Relaxed point defects in NaNbMo3Se6S2 (P63/mmc)

Each is one defect in a periodic cell, named by the atoms that it adds and removes. Nearby atoms may have rearranged, and its site needn't be the most stable one. Unless it was free, the lattice is the bulk crystal's, which may come from another functional.

One Se vacancy (Mo18Na6Nb6S12Se35), relaxed in r2SCAN+rVV10:
77
Lattice="-9.9731 -5.758 0 9.9731 -5.758 0 0 0 15.1833" pbc="T T T"
Na 0 -9.312 0.406
Se -1.578 -6.823 1.98
Se 1.578 -6.823 1.98
Se -5.057 -6.716 1.983
Se 5.057 -6.716 1.983
Se -8.333 -6.63 1.969
Se 8.333 -6.63 1.969
Se -3.321 -3.767 1.966
Se 3.321 -3.767 1.966
S -3.244 -9.578 2.134
S 3.244 -9.578 2.134
S 0 -3.841 2.097
Mo -4.929 -8.65 3.632
Mo 4.929 -8.65 3.632
Nb -3.313 -5.757 3.614
Nb 3.313 -5.757 3.614
Mo 0 -5.723 3.635
Mo -1.599 -2.873 3.614
Mo 1.599 -2.873 3.614
Nb 0 -11.412 3.679
Mo -1.654 -8.688 3.707
Mo 1.654 -8.688 3.707
Mo -6.684 -5.663 3.653
Mo 6.684 -5.663 3.653
S 0 -3.825 5.132
S -3.322 -9.558 5.187
S 3.322 -9.558 5.187
Se -5.02 -6.715 5.283
Se -1.63 -6.734 5.316
Se 1.63 -6.734 5.316
Se 5.02 -6.715 5.283
Se -3.311 -3.783 5.271
Se 3.311 -3.783 5.271
Se -1.668 -0.962 5.306
Se 1.668 -0.962 5.306
Se 0 -9.535 5.397
Na -3.34 -5.729 7.516
Na 3.34 -5.729 7.516
Na 0 -0.01 7.543
Se -1.699 -10.532 9.719
Se 1.699 -10.532 9.719
Se -3.324 -7.711 9.714
Se 3.324 -7.711 9.714
Se -5.026 -4.772 9.718
Se -1.624 -4.772 9.717
Se 1.624 -4.772 9.717
Se 5.026 -4.772 9.718
Se 0 -1.955 9.713
S -6.655 -7.665 9.851
S 0 -7.678 9.857
S 6.655 -7.665 9.851
Nb 0 -11.514 11.384
Mo -5.043 -8.597 11.373
Mo -1.614 -8.611 11.378
Mo 1.614 -8.611 11.378
Mo 5.043 -8.597 11.373
Mo -6.655 -5.808 11.385
Nb -3.324 -5.75 11.378
Mo 0 -5.815 11.379
Nb 3.324 -5.75 11.378
Mo 6.655 -5.808 11.385
Mo -1.705 -2.837 11.378
Mo 1.705 -2.837 11.378
S -6.654 -7.672 12.905
S 0 -7.684 12.912
S 6.654 -7.672 12.905
Se -3.327 -7.722 13.033
Se 3.327 -7.722 13.033
Se -5.03 -4.763 13.034
Se -1.617 -4.762 13.034
Se 1.617 -4.762 13.034
Se 5.03 -4.763 13.034
Se -1.679 -10.538 13.058
Se 1.679 -10.538 13.058
Se 0 -1.938 13.056
Na -3.321 -5.745 15.106
Na 3.321 -5.745 15.106
